Relaxed structures: I41/amd Zr9S2(110) on Pm-3m ZrRh3(110)

1 cell of Zr9S2(110) on 6 of ZrRh3(110), with [1-1-1] along [2-21]; the film is strained by +0.1% and −1.8% in the plane and +0.8% along its normal. The learned potential PET-MAD placed the film on the substrate, for up to three pairs of terminations. DFT then relaxed up to 6 Å on each side of the interface, with the rest of the substrate held and the rest of the film rigid, and the same atoms of each slab alone.

The interface (90 Rh, 16 S and 102 Zr atoms), relaxed in r2SCAN+rVV10:
208
Lattice="3.9219 11.0929 0 -11.7658 0 0 0 0 40.32" pbc="T T F"
Rh -7.843 5.54 6.891
Rh -3.921 5.54 6.891
Rh 0.001 5.54 6.891
Rh -7.843 11.086 6.891
Rh -3.921 11.086 6.891
Rh 0.001 11.086 6.891
Zr -7.842 2.772 6.962
Zr -3.92 2.772 6.962
Zr 0.002 2.772 6.962
Zr -7.842 8.318 6.962
Zr -3.92 8.318 6.962
Zr 0.002 8.318 6.962
Rh -9.804 1.383 8.136
Rh -5.882 1.383 8.136
Rh -1.96 1.383 8.136
Rh -9.805 4.156 8.137
Rh -5.883 4.156 8.137
Rh -1.961 4.156 8.137
Rh -5.882 6.929 8.136
Rh -1.96 6.929 8.136
Rh 1.962 6.929 8.136
Rh -5.883 9.703 8.137
Rh -1.961 9.703 8.137
Rh 1.961 9.703 8.137
Rh -7.844 2.772 9.548
Rh -3.922 2.772 9.548
Rh 0 2.772 9.548
Rh -7.844 8.319 9.548
Rh -3.922 8.319 9.548
Rh 0 8.319 9.548
Zr -7.845 0.001 9.572
Zr -3.923 0.001 9.572
Zr -0.001 0.001 9.572
Zr -7.845 5.547 9.572
Zr -3.923 5.547 9.572
Zr -0.001 5.547 9.572
Rh -9.805 1.387 10.946
Rh -5.883 1.387 10.946
Rh -1.961 1.387 10.946
Rh -9.805 4.156 10.947
Rh -5.883 4.156 10.947
Rh -1.961 4.156 10.947
Rh -5.883 6.934 10.946
Rh -1.961 6.934 10.946
Rh 1.961 6.934 10.946
Rh -5.883 9.702 10.947
Rh -1.961 9.702 10.947
Rh 1.961 9.702 10.947
Rh -7.844 0 12.325
Rh -3.922 0 12.325
Rh 0 0 12.325
Zr -7.844 2.773 12.325
Zr -3.922 2.773 12.325
Zr 0 2.773 12.325
Rh -7.844 5.546 12.325
Rh -3.922 5.546 12.325
Rh 0 5.546 12.325
Zr -7.844 8.32 12.325
Zr -3.922 8.32 12.325
Zr 0 8.32 12.325
Rh -9.805 1.387 13.712
Rh -5.883 1.387 13.712
Rh -1.961 1.387 13.712
Rh -9.805 4.16 13.712
Rh -5.883 4.16 13.712
Rh -1.961 4.16 13.712
Rh -5.883 6.933 13.712
Rh -1.961 6.933 13.712
Rh 1.961 6.933 13.712
Rh -5.883 9.706 13.712
Rh -1.961 9.706 13.712
Rh 1.961 9.706 13.712
Zr -7.841 0.008 15.087
Rh -7.837 2.776 15.133
Rh -3.936 2.765 15.071
Rh 0.001 2.776 15.054
Zr -7.842 5.558 15.066
Zr -3.926 5.552 15.127
Zr 0.006 5.556 15.069
Rh -7.832 8.325 15.112
Rh -3.916 8.329 15.101
Rh -0.014 8.316 15.13
Zr -7.841 11.087 15.102
Zr -0.011 11.072 15.094
Rh 1.968 6.959 16.419
Rh -9.769 1.385 16.49
Rh -5.912 1.367 16.522
Rh -1.987 1.371 16.454
Rh -9.763 4.167 16.453
Rh -5.907 4.168 16.479
Rh -1.983 4.163 16.459
Rh -5.868 6.931 16.492
Rh -1.973 6.93 16.521
Rh -5.873 9.722 16.491
Rh -1.974 9.706 16.534
Rh 1.958 9.679 16.462
Zr 0.018 2.77 17.618
Zr -3.994 2.773 17.676
Rh 0.017 5.559 17.815
Zr -3.934 8.332 17.753
Rh -7.794 5.534 17.857
Zr -7.735 8.322 17.861
Zr -0.083 8.323 17.928
Rh -0.058 11.049 17.906
Rh -7.809 11.089 17.905
Rh -3.927 11.087 17.934
Zr -7.793 2.755 17.982
Rh -3.989 5.578 17.985
Rh 2.047 6.938 19.075
Rh -2.009 1.343 19.159
Rh -9.86 4.133 19.211
Rh -2.01 4.327 19.174
Rh 2.025 9.766 19.17
Rh -9.977 1.416 19.364
Rh -5.839 4.21 19.408
Rh -5.931 9.705 19.426
Rh -5.821 1.323 19.455
Rh -1.964 6.917 19.458
Rh -5.834 6.952 19.487
Rh -1.965 9.741 19.609
Zr -8.125 0.152 20.521
Zr -0.595 2.829 20.538
Zr -8.028 5.42 20.53
Zr 0.325 5.767 20.462
Zr 0.287 10.948 20.616
Zr -3.754 3.1 20.715
Zr -3.675 8.086 20.845
Zr -7.854 11.008 20.753
Zr 2.292 8.318 21.25
Zr -6.535 2.642 21.658
Zr -9.681 2.903 21.652
Zr -5.385 5.665 21.801
Zr -2.253 5.417 21.885
Zr -6.314 8.609 21.977
Zr -0.723 8.189 22.143
Zr -2.06 10.736 22.402
S -0.09 4.137 22.708
S -4.188 1.513 22.798
S -7.831 6.717 22.817
S -4.273 9.716 23.145
Zr -1.681 2.09 23.237
Zr 1.43 6.131 23.34
Zr -7.77 4.178 23.805
Zr -4.246 4.061 23.874
Zr -8.349 1.11 23.978
Zr -3.692 7.243 23.983
Zr 0.534 10.486 24.145
Zr 3.061 8.868 24.203
Zr 1.059 3.123 24.782
Zr -1.305 5.123 24.81
Zr -5.612 1.653 25.076
Zr -6.524 6.614 25.092
Zr -5.854 9.688 25.219
Zr -2.38 9.693 25.217
Zr -0.477 0.391 25.724
Zr 0.126 7.886 25.681
S -6.043 4.132 25.936
S -9.784 1.105 26.233
Zr -2.28 2.632 26.24
Zr 1.956 5.621 26.239
S -2.31 7.154 26.233
S 1.794 9.675 26.527
Zr -8.271 3.136 26.724
Zr -3.819 5.125 26.732
Zr -7.413 0.212 27.272
Zr -4.689 8.048 27.267
Zr -7.8 8.463 27.441
Zr -0.381 10.88 27.444
Zr 0.455 2.718 27.768
Zr -0.78 5.533 27.762
Zr -5.427 2.722 28.187
Zr -6.673 5.535 28.191
Zr -1.935 8.453 28.503
Zr -6.249 10.884 28.501
Zr -1.527 0.21 28.658
Zr 1.189 8.047 28.662
Zr -2.378 3.098 29.227
Zr -9.719 5.163 29.227
S -4.087 9.678 29.41
S -3.917 1.09 29.693
S -8.181 7.169 29.696
Zr -8.133 2.727 29.782
Zr -3.954 5.536 29.788
S -0.164 4.13 30.002
Zr -6.337 0.372 30.225
Zr -5.763 7.891 30.223
Zr -8.19 9.692 30.778
Zr 0.011 9.659 30.776
Zr 0.299 1.699 30.874
Zr -0.635 6.558 30.872
Zr -4.834 3.049 31.322
Zr -7.27 5.21 31.327
Zr -2.997 8.534 31.654
Zr -5.177 10.811 31.655
Zr -2.474 0.962 31.837
Zr 2.134 7.293 31.836
Zr -1.872 4.019 32.043
Zr -10.231 4.236 32.044
Zr -7.629 2.31 32.665
Zr -4.475 5.948 32.67
S 1.792 9.674 32.894
Zr -6.009 8.467 33.053
Zr -2.157 10.875 33.05
S -10.061 1.773 33.261
S -2.041 6.482 33.265
S -6.051 4.124 33.428
Zr -0.416 8.405 33.468
Zr -7.766 10.943 33.465

The strained slab of I41/amd Zr9S2(110) alone (16 S and 72 Zr atoms), relaxed in r2SCAN+rVV10:
88
Lattice="3.9219 11.0929 0 -11.7658 0 0 0 0 26.88" pbc="T T F"
Zr -0.736 2.527 6.927
Zr 0.4 5.713 6.927
Zr -3.736 3.117 7.129
Zr -8.365 5.124 7.129
Zr -3.369 8.279 7.426
Zr -4.812 11.056 7.426
Zr -2.756 0.151 7.625
Zr 2.417 8.087 7.624
Zr -6.611 2.54 8.183
Zr -5.49 5.701 8.184
Zr -9.847 2.849 8.257
Zr -2.254 5.391 8.256
Zr -6.252 8.594 8.629
Zr -1.931 10.739 8.638
Zr -11.643 0.096 8.884
Zr -0.458 8.143 8.886
S -0.168 4.119 9.046
S -4.279 1.645 9.195
S -7.823 6.595 9.194
S -4.093 9.666 9.538
Zr -1.813 2.274 9.716
Zr 1.478 5.965 9.717
Zr -7.778 4.123 10.239
Zr -4.321 4.117 10.241
Zr -8.395 1.039 10.401
Zr -3.706 7.202 10.402
Zr 2.96 8.691 10.618
Zr 0.624 10.643 10.621
Zr 0.987 3.111 11.219
Zr -1.325 5.127 11.218
Zr -5.6 1.657 11.479
Zr -6.504 6.582 11.479
Zr -5.829 9.656 11.619
Zr -2.354 9.678 11.62
Zr -0.442 0.346 12.116
Zr 0.107 7.891 12.115
S -6.046 4.123 12.373
S -9.787 1.096 12.67
Zr -2.283 2.623 12.677
Zr 1.953 5.612 12.676
S -2.313 7.145 12.67
S 1.791 9.666 12.964
Zr -8.274 3.128 13.162
Zr -3.822 5.117 13.169
Zr -7.416 0.203 13.709
Zr -4.692 8.039 13.704
Zr -7.803 8.454 13.878
Zr -0.384 10.871 13.882
Zr 0.452 2.709 14.205
Zr -0.783 5.525 14.199
Zr -5.43 2.713 14.624
Zr -6.677 5.526 14.628
Zr -1.938 8.444 14.94
Zr -6.252 10.875 14.938
Zr -1.53 0.202 15.095
Zr 1.186 8.039 15.099
Zr -2.381 3.089 15.664
Zr -9.722 5.154 15.663
S -4.09 9.669 15.847
S -3.92 1.081 16.13
S -8.184 7.161 16.133
Zr -8.137 2.718 16.219
Zr -3.957 5.527 16.225
S -0.167 4.121 16.439
Zr -6.34 0.363 16.662
Zr -5.766 7.882 16.659
Zr -8.193 9.683 17.215
Zr 0.007 9.65 17.213
Zr 0.296 1.69 17.311
Zr -0.638 6.55 17.309
Zr -4.837 3.04 17.759
Zr -7.273 5.201 17.764
Zr -3 8.525 18.091
Zr -5.18 10.802 18.092
Zr -2.477 0.953 18.274
Zr 2.131 7.284 18.273
Zr -1.875 4.01 18.48
Zr -10.234 4.227 18.48
Zr -7.632 2.301 19.102
Zr -4.478 5.939 19.107
S 1.789 9.665 19.33
Zr -6.012 8.458 19.49
Zr -2.16 10.866 19.487
S -10.064 1.764 19.698
S -2.045 6.473 19.702
S -6.054 4.115 19.864
Zr -0.419 8.397 19.905
Zr -7.769 10.934 19.902

The interface (90 Rh, 16 S and 102 Zr atoms), relaxed in r2SCAN+rVV10:
208
Lattice="3.9219 11.0929 0 -11.7658 0 0 0 0 40.32" pbc="T T F"
Zr -7.842 2.772 6.845
Zr -3.92 2.772 6.845
Zr 0.002 2.772 6.845
Rh -7.843 5.54 6.773
Rh -3.921 5.54 6.773
Rh 0.001 5.54 6.773
Zr -7.842 8.318 6.845
Zr -3.92 8.318 6.845
Zr 0.002 8.318 6.845
Rh -7.843 11.086 6.773
Rh -3.921 11.086 6.773
Rh 0.001 11.086 6.773
Rh -9.804 1.383 8.019
Rh -5.882 1.383 8.019
Rh -1.96 1.383 8.019
Rh -9.805 4.156 8.019
Rh -5.883 4.156 8.019
Rh -1.961 4.156 8.019
Rh -5.882 6.929 8.019
Rh -1.96 6.929 8.019
Rh 1.962 6.929 8.019
Rh -5.883 9.703 8.019
Rh -1.961 9.703 8.019
Rh 1.961 9.703 8.019
Rh -7.844 2.772 9.43
Rh -3.922 2.772 9.43
Rh 0 2.772 9.43
Rh -7.844 8.319 9.43
Rh -3.922 8.319 9.43
Rh 0 8.319 9.43
Zr -7.845 0.001 9.454
Zr -3.923 0.001 9.454
Zr -0.001 0.001 9.454
Zr -7.845 5.547 9.454
Zr -3.923 5.547 9.454
Zr -0.001 5.547 9.454
Rh -9.805 1.387 10.828
Rh -5.883 1.387 10.828
Rh -1.961 1.387 10.828
Rh -9.805 4.156 10.829
Rh -5.883 4.156 10.829
Rh -1.961 4.156 10.829
Rh -5.883 6.934 10.828
Rh -1.961 6.934 10.828
Rh 1.961 6.934 10.828
Rh -5.883 9.702 10.829
Rh -1.961 9.702 10.829
Rh 1.961 9.702 10.829
Rh -7.844 0 12.207
Rh -3.922 0 12.207
Rh 0 0 12.207
Zr -7.844 2.773 12.207
Zr -3.922 2.773 12.207
Zr 0 2.773 12.207
Rh -7.844 5.546 12.207
Rh -3.922 5.546 12.207
Rh 0 5.546 12.207
Zr -7.844 8.32 12.207
Zr -3.922 8.32 12.207
Zr 0 8.32 12.207
Rh -9.805 1.387 13.594
Rh -5.883 1.387 13.594
Rh -1.961 1.387 13.594
Rh -9.805 4.16 13.594
Rh -5.883 4.16 13.594
Rh -1.961 4.16 13.594
Rh -5.883 6.933 13.594
Rh -1.961 6.933 13.594
Rh 1.961 6.933 13.594
Rh -5.883 9.706 13.594
Rh -1.961 9.706 13.594
Rh 1.961 9.706 13.594
Zr -3.918 5.545 14.948
Zr -3.925 0.009 14.972
Rh -7.852 2.776 14.95
Rh -3.917 2.779 15
Rh 0.004 2.775 14.971
Zr -0.006 5.54 14.996
Zr -7.841 5.555 14.991
Rh -7.848 8.318 14.973
Rh -3.919 8.316 14.999
Rh 0 8.314 14.963
Zr -3.916 11.079 14.955
Zr 3.918 11.09 14.961
Rh -9.812 1.375 16.341
Rh -5.875 4.16 16.334
Rh -5.869 1.383 16.364
Rh -1.961 1.389 16.359
Rh -9.815 4.188 16.416
Rh -1.958 4.156 16.379
Rh -5.87 6.931 16.387
Rh -1.974 6.922 16.364
Rh 1.953 6.915 16.404
Rh -5.873 9.697 16.357
Rh -1.959 9.705 16.384
Rh 1.948 9.712 16.366
Zr -7.854 2.798 17.538
Zr -7.861 8.313 17.597
Zr -0.003 8.29 17.576
Rh -7.833 0.005 17.722
Zr 0.042 2.786 17.657
Rh -3.924 5.539 17.713
Rh -7.839 11.065 17.727
Rh -3.913 0.015 17.787
Zr -3.927 2.757 17.767
Rh -7.829 5.558 17.837
Zr -3.908 8.333 17.758
Rh -0.057 5.561 17.861
Rh -9.795 1.331 19.113
Rh -1.869 1.423 19.09
Rh -5.946 4.113 19.108
Rh -1.828 9.703 19.148
Rh -5.946 1.385 19.188
Rh -9.847 4.247 19.244
Rh -5.877 6.928 19.163
Rh -2.02 6.906 19.228
Rh -5.936 9.685 19.206
Rh 1.937 9.794 19.209
Rh -1.911 4.092 19.257
Rh 1.953 6.858 19.285
Zr -3.949 5.281 20.29
Zr -3.921 10.821 20.314
Zr -11.677 0.082 20.456
Zr -8.162 2.674 20.489
Zr -3.804 0.45 20.555
Zr 0.306 8.387 20.593
Zr -7.545 5.47 20.745
Zr -0.386 5.552 20.746
Zr -8.018 8.242 20.672
Zr -0.012 2.768 20.948
Zr -5.558 2.893 21.55
S -5.635 7.268 21.547
S -1.654 9.932 21.488
Zr -3.093 7.913 21.587
S -9.762 4.263 21.86
S -1.907 1.126 22.122
Zr -5.887 9.728 22.528
Zr 2.379 9.728 22.664
Zr -2.579 3.473 22.758
Zr 1.853 6.731 22.799
Zr -9.403 1.737 22.878
Zr -4.95 5.367 23.178
Zr -2.912 11.025 23.355
Zr -0.541 8.869 23.533
Zr -7.856 4.193 23.79
Zr -7.223 7.342 23.799
Zr 0.432 4.253 23.922
Zr -0.202 1.16 23.972
Zr -1.998 6.1 24.244
Zr -3.415 0.487 24.539
Zr -5.352 2.578 24.559
S -7.597 9.774 24.703
Zr -3.798 8.35 24.808
S -7.793 1.78 24.981
S 0.401 6.786 24.973
S -3.629 4.349 25.26
Zr 1.874 8.889 25.52
Zr -5.352 10.784 25.483
Zr -10.16 2.631 25.979
Zr -8.994 5.9 25.976
Zr -1.532 3.059 26.153
Zr -5.856 5.472 26.153
Zr -6.225 0.161 26.485
Zr -1.163 8.373 26.483
Zr -0.338 0.163 26.897
Zr -7.051 8.37 26.902
Zr -7.412 3.064 27.228
Zr 0.027 5.466 27.227
Zr -4.276 2.632 27.406
Zr -3.108 5.902 27.406
Zr -3.986 8.818 27.934
Zr 0.515 10.807 27.936
S -9.578 4.263 28.179
S -1.898 1.738 28.392
S -5.492 6.789 28.392
Zr -9.425 0.23 28.511
Zr 2.036 8.291 28.514
S -1.735 9.812 28.727
Zr 0.522 2.469 28.984
Zr -7.91 6.058 28.982
Zr -5.446 4.268 29.425
Zr -1.94 4.267 29.429
Zr -6.131 1.172 29.603
Zr -1.251 7.36 29.599
Zr -6.432 8.771 29.969
Zr 2.973 10.847 29.968
Zr -8.378 3.275 30.409
Zr 0.992 5.251 30.406
Zr -3.357 1.806 30.621
Zr -4.024 6.732 30.619
Zr -3.474 9.812 30.886
Zr 0.015 9.816 30.884
Zr -10.026 0.633 31.453
S -3.704 4.271 31.471
Zr 2.643 7.894 31.46
S -7.531 1.238 31.943
Zr -0.396 2.726 31.92
Zr -6.971 5.796 31.918
S 0.149 7.29 31.94
S -7.614 9.81 32.161
Zr -5.856 3.179 32.349
Zr -1.539 5.356 32.342
Zr -1.854 0.222 32.79
Zr -5.124 0.433 32.79
Zr -2.25 8.105 32.79
Zr -5.523 8.314 32.791
Zr -3.094 2.823 33.582
Zr -4.297 5.716 33.588

The strained slab of I41/amd Zr9S2(110) alone (16 S and 72 Zr atoms), relaxed in r2SCAN+rVV10:
88
Lattice="3.9219 11.0929 0 -11.7658 0 0 0 0 26.88" pbc="T T F"
Zr -9.054 2.804 6.538
Zr 1.671 5.713 6.539
Zr -11.039 0.447 7.334
Zr -8.11 8.071 7.333
Zr -7.823 0.218 7.376
Zr 0.44 8.299 7.375
Zr 0.014 3.21 7.757
Zr -7.395 5.305 7.757
S -1.731 9.805 7.918
Zr -6.191 2.727 8.116
Zr -1.192 5.791 8.117
S -1.629 1.24 8.244
S -5.755 7.277 8.243
Zr -4.12 0.59 8.646
Zr -3.263 7.927 8.645
S -9.574 4.258 8.704
Zr -5.875 9.792 9.289
Zr 2.414 9.818 9.289
Zr -9.263 1.794 9.533
Zr 1.881 6.723 9.532
Zr -2.481 3.302 9.699
Zr -4.902 5.215 9.698
Zr -0.579 8.786 10.151
Zr -2.882 10.823 10.152
Zr -0.229 1.173 10.552
Zr -7.153 7.344 10.552
Zr -7.805 4.258 10.71
Zr 0.423 4.258 10.71
Zr -5.34 2.466 11.107
Zr -2.043 6.051 11.107
S -7.613 9.804 11.418
Zr -3.53 0.234 11.639
Zr -3.854 8.281 11.637
S -7.767 1.72 11.718
S 0.383 6.797 11.718
S -3.691 4.259 11.955
Zr 1.905 8.827 12.231
Zr -5.366 10.781 12.23
Zr -10.158 2.624 12.725
Zr -8.991 5.892 12.722
Zr -1.53 3.051 12.898
Zr -5.854 5.465 12.899
Zr -6.223 0.154 13.231
Zr -1.161 8.366 13.229
Zr -0.336 0.156 13.643
Zr -7.049 8.362 13.648
Zr -7.41 3.056 13.974
Zr 0.029 5.458 13.973
Zr -4.274 2.624 14.152
Zr -3.106 5.894 14.152
Zr -3.983 8.81 14.68
Zr 0.517 10.8 14.682
S -9.576 4.255 14.925
S -1.895 1.731 15.138
S -5.489 6.781 15.138
Zr -9.423 0.223 15.257
Zr 2.039 8.284 15.259
S -1.733 9.805 15.473
Zr 0.524 2.461 15.73
Zr -7.908 6.051 15.728
Zr -5.443 4.26 16.171
Zr -1.937 4.26 16.175
Zr -6.129 1.165 16.349
Zr -1.249 7.353 16.345
Zr -6.429 8.763 16.714
Zr 2.975 10.839 16.713
Zr -8.376 3.268 17.155
Zr 0.994 5.244 17.151
Zr -3.355 1.799 17.367
Zr -4.021 6.725 17.365
Zr -3.472 9.804 17.631
Zr 0.018 9.808 17.629
Zr -10.024 0.625 18.199
S -3.702 4.264 18.216
Zr 2.645 7.887 18.205
S -7.528 1.23 18.689
Zr -0.394 2.719 18.666
Zr -6.969 5.789 18.664
S 0.152 7.282 18.685
S -7.612 9.802 18.907
Zr -5.854 3.172 19.094
Zr -1.537 5.348 19.088
Zr -1.852 0.215 19.536
Zr -5.122 0.426 19.536
Zr -2.247 8.097 19.536
Zr -5.521 8.307 19.536
Zr -3.091 2.815 20.328
Zr -4.295 5.709 20.334

The interface (90 Rh, 16 S and 102 Zr atoms), relaxed in r2SCAN+rVV10:
208
Lattice="3.9219 11.0929 0 -11.7658 0 0 0 0 40.32" pbc="T T F"
Rh -7.843 5.54 6.898
Rh -3.921 5.54 6.898
Rh 0.001 5.54 6.898
Rh -7.843 11.086 6.898
Rh -3.921 11.086 6.898
Rh 0.001 11.086 6.898
Zr -7.842 2.772 6.969
Zr -3.92 2.772 6.969
Zr 0.002 2.772 6.969
Zr -7.842 8.318 6.969
Zr -3.92 8.318 6.969
Zr 0.002 8.318 6.969
Rh -9.804 1.383 8.143
Rh -5.882 1.383 8.143
Rh -1.96 1.383 8.143
Rh -9.805 4.156 8.144
Rh -5.883 4.156 8.144
Rh -1.961 4.156 8.144
Rh -5.882 6.929 8.143
Rh -1.96 6.929 8.143
Rh 1.962 6.929 8.143
Rh -5.883 9.703 8.144
Rh -1.961 9.703 8.144
Rh 1.961 9.703 8.144
Zr -7.845 0.001 9.579
Zr -3.923 0.001 9.579
Zr -0.001 0.001 9.579
Rh -7.844 2.772 9.555
Rh -3.922 2.772 9.555
Rh 0 2.772 9.555
Zr -7.845 5.547 9.579
Zr -3.923 5.547 9.579
Zr -0.001 5.547 9.579
Rh -7.844 8.319 9.555
Rh -3.922 8.319 9.555
Rh 0 8.319 9.555
Rh -9.805 1.387 10.953
Rh -5.883 1.387 10.953
Rh -1.961 1.387 10.953
Rh -9.805 4.156 10.954
Rh -5.883 4.156 10.954
Rh -1.961 4.156 10.954
Rh -5.883 6.934 10.953
Rh -1.961 6.934 10.953
Rh 1.961 6.934 10.953
Rh -5.883 9.702 10.954
Rh -1.961 9.702 10.954
Rh 1.961 9.702 10.954
Rh -7.844 0 12.332
Rh -3.922 0 12.332
Rh 0 0 12.332
Zr -7.844 2.773 12.332
Zr -3.922 2.773 12.332
Zr 0 2.773 12.332
Rh -7.844 5.546 12.332
Rh -3.922 5.546 12.332
Rh 0 5.546 12.332
Zr -7.844 8.32 12.332
Zr -3.922 8.32 12.332
Zr 0 8.32 12.332
Rh -9.805 1.387 13.719
Rh -5.883 1.387 13.719
Rh -1.961 1.387 13.719
Rh -9.805 4.16 13.719
Rh -5.883 4.16 13.719
Rh -1.961 4.16 13.719
Rh -5.883 6.933 13.719
Rh -1.961 6.933 13.719
Rh 1.961 6.933 13.719
Rh -5.883 9.706 13.719
Rh -1.961 9.706 13.719
Rh 1.961 9.706 13.719
Zr -3.918 0.005 15.077
Rh -7.865 2.774 15.119
Rh -3.907 2.776 15.106
Rh 0.004 2.763 15.073
Zr -3.925 5.546 15.099
Zr -7.85 5.555 15.063
Zr 0 5.555 15.105
Rh -3.913 8.306 15.085
Rh 0.004 8.335 15.128
Zr -7.84 11.068 15.08
Zr -3.925 11.074 15.096
Rh -7.847 8.312 15.151
Rh -5.902 1.414 16.412
Rh -5.898 4.14 16.421
Rh -9.799 1.35 16.481
Rh -1.937 1.372 16.478
Rh -9.829 4.185 16.492
Rh -1.944 4.168 16.488
Rh -5.908 6.926 16.502
Rh -1.925 6.931 16.494
Rh 1.944 6.946 16.514
Rh -5.892 9.664 16.496
Rh -1.932 9.712 16.51
Rh 1.959 9.704 16.54
Zr 0.055 2.747 17.713
Zr -3.877 8.297 17.705
Rh -3.892 0.004 17.847
Zr -3.881 2.786 17.784
Rh -7.943 5.561 17.841
Zr -7.996 2.782 17.887
Rh -3.895 5.561 17.915
Rh 0.008 5.554 17.898
Zr 0.05 8.322 17.901
Rh -7.799 11.041 17.864
Rh -3.966 11.087 17.883
Zr -7.947 8.302 17.965
Rh -5.962 1.3 19.037
Rh -5.954 4.255 19.039
Rh -1.794 1.217 19.206
Rh -5.869 6.923 19.214
Rh -1.849 4.222 19.264
Rh -5.63 9.64 19.324
Rh -1.955 9.759 19.286
Rh -9.818 1.416 19.437
Rh -10.026 4.152 19.395
Rh -1.935 6.879 19.355
Rh 1.936 9.7 19.689
Rh 1.676 6.912 19.756
Zr -7.963 5.467 20.378
Zr -7.491 10.789 20.447
Zr -3.979 0.335 20.489
S -3.189 2.799 20.472
Zr -4.117 5.279 20.617
Zr -7.894 0.222 20.739
Zr -3.603 8.239 20.796
Zr -0.441 2.562 20.918
Zr -5.944 2.77 21.026
Zr 0.19 8.448 21.438
S -5.956 7.045 21.5
S 1.032 4.384 21.602
Zr -1.088 5.75 21.589
S -1.842 10.072 21.734
Zr -8.435 8.246 21.913
Zr -8.894 2.866 22.259
Zr -1.745 0.064 22.634
Zr -3.073 2.86 22.894
Zr 1.828 6.031 23.178
Zr -6.796 5.415 23.283
Zr -5.785 8.855 23.263
Zr -2.562 8.484 23.476
Zr -10.565 0.584 23.617
Zr -4.558 0.115 23.849
Zr -6.149 2.556 23.934
S -0.42 7.112 23.899
Zr -0.131 3.148 24.012
S -4.524 4.605 24.328
S -8.119 9.636 24.258
S -8.433 1.663 24.647
Zr 1.185 8.943 24.644
Zr -2.052 5.305 24.7
Zr -4.626 7.129 25.349
Zr -8.036 7.165 25.299
Zr -8.684 4.094 25.462
Zr -4.008 10.289 25.456
Zr -1.257 0.582 25.783
Zr -3.593 2.618 25.784
Zr 0.709 6.132 26.201
Zr -1.635 8.161 26.197
Zr -5.933 4.704 26.528
Zr -6.756 9.584 26.527
Zr -10.043 1.592 26.706
Zr -6.572 1.603 26.705
Zr -0.735 3.391 27.234
Zr -0.189 10.904 27.236
S -6.338 7.149 27.436
S -10.079 4.122 27.733
Zr -2.574 5.649 27.74
Zr 1.661 8.639 27.738
S -2.605 10.171 27.733
S -2.422 1.599 28.026
Zr -8.566 6.154 28.224
Zr -4.114 8.143 28.232
Zr -7.714 3.241 28.776
Zr -4.981 11.049 28.774
Zr -0.249 0.365 28.898
Zr -4.601 2.821 28.905
Zr 0.152 5.717 29.231
Zr -1.07 8.565 29.225
Zr -5.784 5.69 29.74
Zr -6.9 8.594 29.747
Zr -6.116 0.414 30.013
Zr -10.504 2.769 30.008
Zr -1.833 3.228 30.139
Zr 0.907 11.063 30.142
Zr -2.729 6.178 30.664
Zr 1.809 8.12 30.661
S -8.306 1.598 30.833
S -4.149 4.072 31.186
S 3.229 10.223 31.186
S -0.456 7.144 31.4
Zr -8.463 5.618 31.504
Zr -4.205 8.681 31.504
Zr -6.552 3.26 31.688
Zr -6.136 11.032 31.7
Zr -4.121 1.574 32.208
Zr -0.73 1.623 32.205
Zr 0.026 4.728 32.175
Zr -0.95 9.555 32.173
Zr -5.099 5.952 32.734
Zr -7.62 8.34 32.75
Zr -9.365 2.693 32.943
Zr -7.25 0.512 32.951
Zr -2.607 4.091 33.265
Zr 1.674 10.195 33.257
Zr -2.173 6.972 33.425
Zr 1.255 7.304 33.432

The strained slab of I41/amd Zr9S2(110) alone (16 S and 72 Zr atoms), relaxed in r2SCAN+rVV10:
88
Lattice="3.9219 11.0929 0 -11.7658 0 0 0 0 26.88" pbc="T T F"
S -2.401 1.552 7.027
Zr -8.314 5.501 6.973
Zr -4.338 8.694 6.971
S 1.142 4.571 7.247
S -2.027 9.621 7.239
Zr -10.029 0.257 7.372
Zr -6.536 2.84 7.375
S -6.325 7.096 7.542
Zr -4.655 0.697 7.692
Zr -0.145 2.401 7.698
Zr -1.094 5.532 8.348
Zr 0.209 8.672 8.357
Zr -4.172 5.979 8.647
Zr -8.478 8.212 8.647
Zr -7.583 0.094 8.777
Zr -8.983 3.003 8.777
Zr -1.798 0.07 9.114
Zr -3.008 3.029 9.115
Zr 1.715 5.876 9.568
Zr -2.6 8.315 9.563
Zr -6.929 5.422 9.663
Zr -5.719 8.768 9.663
Zr -10.522 0.585 10.198
Zr -6.049 2.515 10.2
S -0.441 7.097 10.449
Zr -4.474 0.039 10.681
Zr -0.331 3.061 10.683
S -4.558 4.56 10.753
S -8.09 9.633 10.753
S -8.286 1.549 11.014
Zr -2.123 5.323 11.209
Zr 1.242 8.87 11.212
Zr -8.06 7.075 11.771
Zr -4.585 7.115 11.772
Zr -8.705 3.987 11.938
Zr -3.944 10.205 11.938
Zr -1.236 0.533 12.258
Zr -3.572 2.568 12.26
Zr 0.73 6.083 12.677
Zr -1.614 8.112 12.672
Zr -5.913 4.655 13.003
Zr -6.736 9.535 13.002
Zr -10.023 1.543 13.181
Zr -6.551 1.554 13.181
Zr -0.714 3.342 13.709
Zr -0.168 10.855 13.711
S -6.317 7.1 13.912
S -10.059 4.073 14.208
Zr -2.554 5.6 14.215
Zr 1.681 8.589 14.214
S -2.584 10.122 14.208
S -2.402 1.55 14.502
Zr -8.546 6.104 14.7
Zr -4.094 8.093 14.707
Zr -4.96 11 15.249
Zr -7.694 3.192 15.251
Zr -0.228 0.316 15.374
Zr -4.581 2.772 15.381
Zr 0.172 5.668 15.706
Zr -1.049 8.516 15.7
Zr -5.763 5.641 16.215
Zr -6.88 8.545 16.223
Zr -6.095 0.364 16.488
Zr -10.484 2.72 16.483
Zr -1.812 3.179 16.615
Zr 0.927 11.014 16.618
Zr -2.708 6.129 17.139
Zr 1.829 8.07 17.137
S -8.286 1.548 17.308
S -4.129 4.023 17.661
S 3.25 10.174 17.662
S -0.436 7.095 17.875
Zr -8.442 5.569 17.979
Zr -4.184 8.631 17.98
Zr -6.532 3.211 18.163
Zr -6.116 10.982 18.175
Zr -0.929 9.506 18.648
Zr -4.1 1.525 18.683
Zr -0.709 1.574 18.68
Zr 0.047 4.679 18.65
Zr -5.079 5.902 19.21
Zr -7.599 8.291 19.225
Zr -7.23 0.463 19.427
Zr -9.345 2.644 19.419
Zr -2.586 4.042 19.74
Zr 1.694 10.146 19.732
Zr -2.152 6.923 19.901
Zr 1.276 7.255 19.908
